Relaxed surfaces of NC3 (C2/m)

Miller indices refer to the conventional cell with roughly a = 8.4 Å, b = 4.8 Å, c = 3.5 Å, beta = 113.5°. A slab's termination, or an adsorbate's site, needn't be the most stable one. Unless it was free, the lattice is the bulk crystal's, which may come from another functional.

A (001) slab (24 C and 8 N atoms), relaxed in r2SCAN+rVV10:
32
Lattice="4.8348 0 0 -2.4174 4.1878 0 0 0 22.781" pbc="T T F"
C 1.208 0.688 6.509
C 3.626 0.688 6.509
C 0 1.385 6.512
N 2.417 1.386 6.518
N 0 2.782 6.544
C 2.417 2.782 6.503
C -1.21 3.48 6.505
C 1.21 3.48 6.505
N 0 4.141 9.741
N 0 1.348 9.791
C 2.417 1.349 9.761
C 1.209 2.047 9.764
C 3.625 2.047 9.764
C -1.209 3.442 9.772
C 1.209 3.442 9.772
C 2.417 4.14 9.776
C 1.209 0.6 13.009
C 3.625 0.6 13.009
C 1.209 1.996 13.017
C 3.625 1.996 13.017
N 0 2.694 12.989
C 2.417 2.694 13.02
C 0 4.09 13.005
N 2.417 4.09 13.04
N 0 1.261 16.237
C 1.21 0.563 16.276
C 3.625 0.563 16.276
C 2.417 1.261 16.278
C 0 2.658 16.269
N 2.417 2.657 16.263
C -1.208 3.355 16.272
C 1.208 3.355 16.272
